Relaxed structures: Fd-3m YPt2(110) on Fd-3m Bi2Ru2O7(110)

2 cells of YPt2(110) on 1 of Bi2Ru2O7(110), with [001] along [1-10]; the film is strained by −4.9% and −4.9% in the plane and +5.2% along its normal. The learned potential PET-MAD placed the film on the substrate, for up to three pairs of terminations. DFT then relaxed up to 6 Å on each side of the interface, with the rest of the substrate held and the rest of the film rigid, and the same atoms of each slab alone.

The interface (16 Bi, 56 O, 40 Pt, 16 Ru and 20 Y atoms), relaxed in r2SCAN+rVV10:
148
Lattice="7.2593 0 0 0 10.2662 0 0 0 43.2" pbc="T T F"
O 6.037 0.064 7.46
O 2.404 2.503 7.464
O 1.608 10.026 7.547
O 5.237 2.804 7.551
Bi 6.977 4.222 7.759
Bi 3.349 8.61 7.752
Ru 3.633 3.832 7.987
Ru 0.003 8.996 7.981
O 5.107 5.187 8.243
O 1.48 7.645 8.246
O 2.394 5.088 8.489
O 6.022 7.744 8.484
Bi 1.931 1.297 9.185
Bi 5.56 1.261 9.185
O 0.115 2.752 9.249
O 3.746 10.075 9.241
O 7.243 5.487 9.64
O 3.615 7.344 9.635
O 3.69 2.963 9.684
Ru 1.814 6.356 9.691
Ru 5.444 6.477 9.689
O 0.062 9.867 9.677
O 5.032 5.227 11.114
O 1.403 7.605 11.117
O 2.081 5.065 11.217
O 5.711 7.767 11.219
Bi 0.152 3.746 11.421
Bi 3.783 9.087 11.421
Ru 3.662 3.824 11.494
Ru 0.032 9.009 11.493
O 2.128 2.616 11.84
O 5.757 10.218 11.838
O 5.023 2.587 11.949
O 1.39 10.248 11.949
O 3.63 0.474 13.251
Ru 1.815 1.283 13.251
Ru 5.444 1.283 13.251
O 0 2.092 13.251
O 3.63 4.659 13.251
O 0 5.133 13.251
Bi 1.815 6.416 13.251
Bi 5.444 6.416 13.251
O 3.63 7.7 13.251
O 0 8.174 13.251
O 1.48 0 14.731
O 5.78 0 14.731
O 2.15 2.567 14.731
O 5.109 2.567 14.731
Bi 0 3.85 15.066
Ru 3.63 3.85 15.066
Ru 0 8.983 15.066
Bi 3.63 8.983 15.066
O 2.15 5.133 15.401
O 5.109 5.133 15.401
O 1.48 7.7 15.401
O 5.78 7.7 15.401
O 7.227 5.723 16.726
Bi 1.803 1.274 16.784
Ru 1.753 6.38 16.849
Ru 5.456 6.415 16.789
O 3.644 0.06 16.888
Bi 5.453 1.341 16.882
O 3.656 2.949 16.892
O 3.595 7.212 16.892
O 0.061 9.773 16.855
O 0.068 2.807 17.249
O 5.018 5.169 18.186
O 2.087 4.984 18.268
O 1.429 7.72 18.349
O 5.758 7.787 18.307
Ru 3.665 3.892 18.63
Bi 3.351 8.764 18.595
Ru 7.13 9.189 18.715
O 1.526 10.254 19.025
Bi 0.288 3.566 19.186
O 5.237 2.556 19.26
O 2.245 2.541 19.394
Ru 5.787 0.576 19.774
Bi 5.647 6.386 20.05
O 3.801 4.9 20.434
O 3.811 7.525 20.449
O 0.052 1.584 20.567
O 4.025 0.381 20.745
O 6.345 9.091 20.651
Ru 1.942 0.87 20.775
Bi 2.026 6.182 20.861
Y 3.987 2.821 21.145
Y 4.695 8.802 22.094
O 5.769 3.362 22.33
O 5.748 6.88 22.28
Y 6.802 1.568 22.773
Pt 1.968 9.776 22.988
Pt 2.058 4.646 23.191
Pt 2.262 2.059 23.274
Y 6.304 5.192 23.339
Pt 2.296 7.243 23.315
Pt 4.136 0.513 24.424
Pt 3.835 5.76 24.853
Pt 0.693 8.437 24.907
Pt 0.748 3.293 25.007
Y 3.496 3.134 25.74
Y 3.416 8.415 25.868
Y 1.329 0.653 26.044
Pt 5.956 1.892 25.95
Pt 5.921 7.053 26.043
Pt 5.912 9.628 26.132
Pt 5.903 4.49 26.196
Y 1.34 5.826 26.187
Pt 4.044 0.699 27.468
Pt 4.134 5.821 27.612
Pt 0.342 8.337 27.64
Pt 0.323 3.164 27.671
Pt 2.232 1.931 28.947
Pt 2.232 7.065 28.947
Y 6.819 0.648 28.951
Y 4.907 3.217 28.95
Pt 2.237 4.499 28.952
Y 6.819 5.781 28.951
Y 4.907 8.351 28.95
Pt 2.237 9.632 28.952
Pt 4.047 0.654 30.371
Pt 0.422 3.216 30.37
Pt 4.047 5.787 30.371
Pt 0.422 8.35 30.37
Y 1.274 0.652 31.766
Pt 5.865 1.936 31.806
Y 3.195 3.216 31.769
Pt 5.865 4.501 31.799
Y 1.274 5.785 31.766
Pt 5.865 7.069 31.806
Y 3.195 8.349 31.769
Pt 5.865 9.634 31.799
Pt 3.961 0.648 33.11
Pt 0.508 3.221 33.114
Pt 3.961 5.781 33.11
Pt 0.508 8.354 33.114
Pt 2.232 1.929 34.612
Pt 2.241 4.496 34.617
Pt 2.232 7.062 34.612
Pt 2.241 9.629 34.617
Y 6.915 0.647 34.729
Y 4.815 3.214 34.728
Y 6.915 5.78 34.729
Y 4.815 8.347 34.728
Pt 4.39 0.65 35.834
Pt 0.08 3.217 35.839
Pt 4.39 5.783 35.834
Pt 0.08 8.35 35.839

The strained slab of Fd-3m YPt2(110) alone (40 Pt and 20 Y atoms), relaxed in r2SCAN+rVV10:
60
Lattice="7.2593 0 0 0 10.2662 0 0 0 26.88" pbc="T T F"
Y 7.135 0.778 6.866
Y 4.531 8.142 6.864
Y 4.798 3.219 7.59
Y 6.878 5.706 7.593
Pt 2.202 9.596 7.659
Pt 2.482 1.852 7.888
Pt 2.21 4.463 7.909
Pt 1.935 7.074 7.893
Pt 4.662 0.325 8.159
Pt 7.004 8.592 8.152
Pt 0.212 2.965 8.599
Pt 4.205 5.961 8.611
Y 1.085 0.536 10.149
Pt 5.838 4.458 10.106
Y 3.336 8.387 10.148
Pt 5.664 1.887 10.182
Pt 6.025 7.028 10.19
Y 3.097 3.122 10.432
Y 1.329 5.795 10.435
Pt 5.841 9.591 10.447
Pt 0.301 3.151 11.698
Pt 4.125 5.771 11.7
Pt 4.011 0.625 11.76
Pt 0.417 8.3 11.761
Y 6.797 0.609 13.126
Pt 2.211 1.892 13.121
Y 4.886 3.178 13.125
Pt 2.216 4.459 13.126
Y 6.797 5.742 13.126
Pt 2.211 7.025 13.121
Y 4.886 8.311 13.125
Pt 2.216 9.592 13.126
Pt 4.026 0.615 14.546
Pt 0.401 3.177 14.545
Pt 4.026 5.748 14.546
Pt 0.401 8.31 14.545
Y 1.252 0.612 15.941
Y 3.174 3.176 15.943
Y 1.252 5.745 15.941
Y 3.174 8.309 15.943
Pt 5.844 1.896 15.981
Pt 5.844 4.462 15.973
Pt 5.844 7.029 15.981
Pt 5.844 9.595 15.973
Pt 3.94 0.609 17.285
Pt 0.487 3.181 17.288
Pt 3.94 5.742 17.285
Pt 0.487 8.314 17.288
Pt 2.211 1.89 18.786
Pt 2.22 4.456 18.792
Pt 2.211 7.023 18.786
Pt 2.22 9.589 18.792
Y 6.894 0.607 18.904
Y 4.794 3.174 18.903
Y 6.894 5.74 18.904
Y 4.794 8.307 18.903
Pt 4.368 0.61 20.009
Pt 0.059 3.177 20.014
Pt 4.368 5.743 20.009
Pt 0.059 8.31 20.014

The interface (16 Bi, 56 O, 40 Pt, 16 Ru and 20 Y atoms), relaxed in r2SCAN+rVV10:
148
Lattice="7.2593 0 0 0 10.2662 0 0 0 43.2" pbc="T T F"
O 4.929 2.326 6.995
O 2.09 2.672 7.002
Bi 0.366 4.08 7.151
Ru 3.683 3.684 7.388
O 2.194 5.08 7.713
O 4.897 5.019 7.793
O 7.188 2.821 8.764
O 0.003 5.743 8.77
O 3.549 10.234 8.787
Bi 5.344 1.298 8.903
O 0.011 9.955 9.041
Bi 1.751 1.196 9.114
Ru 5.39 6.285 9.091
O 3.635 2.971 9.157
Ru 1.833 6.328 9.184
O 3.615 7.088 9.209
O 1.473 7.819 10.405
O 5.791 7.75 10.374
O 2.12 5.137 10.592
O 5.152 5.13 10.595
Bi 3.655 8.878 10.571
Ru 7.257 9.07 10.781
Ru 3.62 3.888 10.893
Bi 7.186 3.635 10.95
O 1.484 0.041 11.19
O 2.138 2.567 11.222
O 5.123 2.582 11.227
O 5.848 10.247 11.31
O 7.235 5.1 12.617
O 3.599 7.756 12.585
Ru 1.852 1.277 12.699
Ru 5.417 1.251 12.691
O 0 2.086 12.673
O 3.647 4.664 12.71
Bi 5.433 6.449 12.742
O 0.018 8.161 12.658
O 3.627 0.576 12.762
Bi 1.773 6.481 12.793
O 1.48 0 14.159
O 5.78 0 14.159
O 2.15 2.567 14.159
O 5.109 2.567 14.159
Bi 0 3.85 14.494
Ru 3.63 3.85 14.494
Ru 0 8.983 14.494
Bi 3.63 8.983 14.494
O 2.15 5.133 14.83
O 5.109 5.133 14.83
O 1.48 7.7 14.83
O 5.78 7.7 14.83
Bi 1.79 1.322 16.3
Bi 5.427 1.289 16.256
O 3.682 3.017 16.314
O 0.007 5.689 16.252
Ru 1.807 6.389 16.291
Ru 5.464 6.378 16.285
O 3.635 7.247 16.305
O 0.033 9.805 16.276
O 3.586 0.005 16.377
O 7.188 2.747 16.595
O 2.318 5.113 17.637
O 5.15 5.052 17.84
O 1.501 7.703 17.82
O 5.734 7.67 17.839
Ru 3.597 3.771 18.111
Bi 3.54 8.834 18.09
Ru 7.238 9.05 18.115
O 1.47 0.016 18.377
O 5.821 0.022 18.4
O 2.21 2.459 18.397
Bi 6.957 3.679 18.462
O 5.071 2.477 18.576
Bi 1.855 6.095 19.701
Ru 1.856 1.208 19.825
Bi 5.627 6.567 19.78
O 3.609 7.338 19.922
O 7.041 8.262 19.896
O 3.585 0.314 19.989
Ru 5.402 1.031 19.991
O 7.235 1.953 19.957
O 3.377 4.517 20.119
O 1.365 0.284 21.511
O 1.264 6.798 21.724
O 6.021 10.184 21.747
O 6.331 4.008 21.824
Ru 0.242 8.716 21.765
Bi 2.876 8.963 21.816
Y 4.213 3.872 22.005
O 5.946 7.399 22.058
Y 7.158 1.884 22.27
Y 7.054 5.706 22.98
Y 5.449 8.937 23.577
Pt 2.466 2.285 23.71
Pt 2.286 4.881 24.023
Pt 2.682 7.431 24.163
Pt 5.034 1.64 24.279
Pt 2.998 10.137 24.354
Pt 4.671 5.82 24.498
Pt 0.38 3.319 25.031
Pt 0.636 8.784 24.991
Y 3.51 3.482 26.056
Pt 5.958 7.367 26.249
Y 1.218 0.961 26.324
Pt 5.823 9.979 26.326
Pt 5.97 4.814 26.541
Y 1.278 6.045 26.452
Y 3.311 8.599 26.635
Pt 5.917 2.222 26.748
Pt 4.175 6.139 27.943
Pt 0.365 8.674 27.899
Pt 4.089 0.894 27.97
Pt 0.479 3.574 27.97
Y 6.852 0.963 29.33
Pt 2.266 2.246 29.326
Y 4.941 3.533 29.329
Pt 2.27 4.814 29.331
Y 6.852 6.096 29.33
Pt 2.266 7.38 29.326
Y 4.941 8.666 29.329
Pt 2.27 9.947 29.331
Pt 4.081 0.969 30.75
Pt 0.455 3.531 30.75
Pt 4.081 6.103 30.75
Pt 0.455 8.665 30.75
Y 1.307 0.967 32.145
Y 3.229 3.531 32.148
Y 1.307 6.1 32.145
Y 3.229 8.664 32.148
Pt 5.899 2.251 32.185
Pt 5.898 4.816 32.178
Pt 5.899 7.384 32.185
Pt 5.898 9.949 32.178
Pt 3.994 0.963 33.489
Pt 0.542 3.536 33.492
Pt 3.994 6.096 33.489
Pt 0.542 8.669 33.492
Pt 2.265 2.244 34.991
Pt 2.274 4.811 34.996
Pt 2.265 7.377 34.991
Pt 2.274 9.944 34.996
Y 6.948 0.962 35.108
Y 4.848 3.529 35.107
Y 6.948 6.095 35.108
Y 4.848 8.662 35.107
Pt 4.423 0.965 36.213
Pt 0.113 3.532 36.218
Pt 4.423 6.098 36.213
Pt 0.113 8.665 36.218

The interface (16 Bi, 56 O, 40 Pt, 16 Ru and 20 Y atoms), relaxed in r2SCAN+rVV10:
148
Lattice="7.2593 0 0 0 10.2662 0 0 0 43.2" pbc="T T F"
O 6.037 0.064 7.424
O 2.404 2.503 7.428
O 5.237 2.804 7.515
O 1.608 10.026 7.511
Bi 6.977 4.222 7.724
Bi 3.349 8.61 7.716
Ru 0.003 8.996 7.945
Ru 3.633 3.832 7.952
O 5.107 5.187 8.207
O 1.48 7.645 8.211
O 6.022 7.744 8.448
O 2.394 5.088 8.453
Bi 1.931 1.297 9.149
Bi 5.56 1.261 9.149
O 0.115 2.752 9.213
O 3.746 10.075 9.206
O 3.69 2.963 9.648
O 7.243 5.487 9.605
O 3.615 7.344 9.6
O 0.062 9.867 9.642
Ru 1.814 6.356 9.655
Ru 5.444 6.477 9.654
O 5.032 5.227 11.078
O 1.403 7.605 11.081
O 2.081 5.065 11.181
O 5.711 7.767 11.183
Bi 0.152 3.746 11.385
Bi 3.783 9.087 11.386
Ru 3.662 3.824 11.458
Ru 0.032 9.009 11.457
O 2.128 2.616 11.805
O 5.757 10.218 11.802
O 5.023 2.587 11.913
O 1.39 10.248 11.913
O 3.63 0.474 13.216
Ru 1.815 1.283 13.216
Ru 5.444 1.283 13.216
O 0 2.092 13.216
O 3.63 4.659 13.216
O 0 5.133 13.216
Bi 1.815 6.416 13.216
Bi 5.444 6.416 13.216
O 3.63 7.7 13.216
O 0 8.174 13.216
O 1.48 0 14.695
O 5.78 0 14.695
O 2.15 2.567 14.695
O 5.109 2.567 14.695
Bi 0 3.85 15.03
Ru 3.63 3.85 15.03
Ru 0 8.983 15.03
Bi 3.63 8.983 15.03
O 2.15 5.133 15.366
O 5.109 5.133 15.366
O 1.48 7.7 15.366
O 5.78 7.7 15.366
Bi 5.406 1.317 16.655
O 3.612 2.958 16.811
Ru 1.845 6.421 16.795
Ru 5.439 6.43 16.802
O 3.661 7.203 16.793
Bi 1.784 1.239 16.893
O 0.01 5.606 16.866
O 7.256 2.703 17.048
O 7.191 9.836 16.964
O 3.657 10.254 16.98
O 1.569 7.873 18.022
O 2.135 5.007 18.142
O 5.059 5.066 18.168
O 5.854 7.667 18.247
Ru 3.626 3.772 18.608
Bi 0.135 4.051 18.646
Ru 0.093 8.838 18.728
Bi 3.465 8.873 18.812
O 2.146 2.518 18.988
O 4.998 2.57 19.067
O 1.57 10.176 19.141
O 6.14 9.722 20.113
Bi 5.309 6.264 20.245
Ru 5.53 1.264 20.301
O 3.207 7.227 20.29
O 0.081 2.121 20.41
O 0.3 7.534 20.351
O 3.721 0.351 20.546
Ru 1.962 1.286 20.528
O 3.732 4.575 20.453
Bi 1.702 5.802 20.887
O 6.256 4.982 21.943
Y 6.999 8.802 21.918
Pt 3.854 3.084 22.006
Y 6.772 2.915 22.316
Pt 4.12 7.891 22.282
Y 4.39 0.413 22.783
Pt 1.852 1.685 23.171
Pt 2.014 4.301 23.447
Pt 1.855 6.857 23.37
Y 4.928 5.541 23.517
Pt 1.969 9.43 23.524
Pt 7.084 0.481 24.426
Pt 3.687 2.773 24.769
Pt 3.672 7.991 24.933
Pt 0.272 5.497 24.959
Y 0.845 2.854 25.871
Y 0.78 8.152 25.864
Pt 5.495 4.204 26.122
Y 2.889 0.34 26.157
Pt 5.524 9.361 26.175
Pt 5.555 1.638 26.272
Y 2.801 5.497 26.307
Pt 5.572 6.778 26.292
Pt 0.202 0.321 27.499
Pt 3.692 2.919 27.57
Pt 3.736 8.05 27.641
Pt 0.001 5.399 27.721
Y 4.607 0.32 29.028
Pt 1.936 1.602 29.029
Y 6.518 2.884 29.029
Pt 1.932 4.167 29.024
Y 4.607 5.453 29.028
Pt 1.936 6.734 29.029
Y 6.518 8.017 29.029
Pt 1.932 9.3 29.024
Pt 3.788 2.893 30.36
Pt 3.788 8.026 30.36
Pt 0.169 0.318 30.496
Pt 0.169 5.451 30.496
Y 2.85 0.313 31.788
Pt 5.54 1.585 31.813
Pt 5.562 4.161 31.828
Y 2.85 5.446 31.788
Pt 5.54 6.718 31.813
Pt 5.562 9.294 31.828
Y 0.868 2.877 31.929
Y 0.868 8.011 31.929
Pt 3.655 2.883 33.113
Pt 3.655 8.016 33.113
Pt 6.945 0.327 33.683
Pt 6.945 5.46 33.683
Pt 1.816 1.592 34.474
Pt 1.815 4.185 34.465
Pt 1.816 6.725 34.474
Pt 1.815 9.318 34.465
Y 4.388 0.322 34.822
Y 4.388 5.455 34.822
Y 6.595 2.889 35.035
Y 6.595 8.022 35.035
Pt 3.973 2.889 35.825
Pt 3.973 8.022 35.825

The strained slab of Fd-3m YPt2(110) alone (40 Pt and 20 Y atoms), relaxed in r2SCAN+rVV10:
60
Lattice="7.2593 0 0 0 10.2662 0 0 0 26.88" pbc="T T F"
Pt 3.986 2.887 6.58
Y 6.686 2.885 6.844
Pt 3.881 8.019 6.79
Pt 1.795 1.591 7.697
Pt 1.792 4.186 7.682
Y 4.346 0.4 7.764
Y 4.348 5.376 7.761
Y 6.417 8.018 7.819
Pt 1.699 6.713 8.091
Pt 1.693 9.325 8.07
Pt 6.899 0.554 8.681
Pt 6.9 5.212 8.682
Pt 3.432 2.901 9.361
Pt 3.524 8.036 9.413
Y 0.632 2.881 10.235
Pt 5.547 6.714 10.477
Pt 5.584 9.296 10.49
Pt 5.37 1.566 10.648
Pt 5.402 4.178 10.668
Y 0.878 8.015 10.72
Y 2.725 0.359 10.768
Y 2.733 5.414 10.768
Pt 0.053 0.353 12.009
Pt 0.056 5.445 12.006
Pt 3.708 2.888 12.134
Pt 3.819 8.025 12.09
Y 4.557 0.326 13.484
Pt 1.887 1.607 13.486
Y 6.468 2.89 13.486
Pt 1.882 4.173 13.481
Y 4.557 5.459 13.484
Pt 1.887 6.74 13.486
Y 6.468 8.023 13.486
Pt 1.882 9.306 13.481
Pt 3.739 2.898 14.816
Pt 3.739 8.032 14.816
Pt 0.119 0.323 14.953
Pt 0.119 5.456 14.953
Y 2.8 0.318 16.244
Y 2.8 5.451 16.244
Pt 5.49 1.591 16.27
Pt 5.512 4.167 16.284
Pt 5.49 6.724 16.27
Pt 5.512 9.3 16.284
Y 0.818 2.883 16.385
Y 0.818 8.016 16.385
Pt 3.605 2.889 17.569
Pt 3.605 8.022 17.569
Pt 6.895 0.333 18.139
Pt 6.895 5.466 18.139
Pt 1.766 1.598 18.93
Pt 1.765 4.191 18.921
Pt 1.766 6.731 18.93
Pt 1.765 9.324 18.921
Y 4.338 0.328 19.279
Y 4.338 5.461 19.279
Y 6.546 2.894 19.491
Y 6.546 8.027 19.491
Pt 3.924 2.895 20.281
Pt 3.924 8.028 20.281
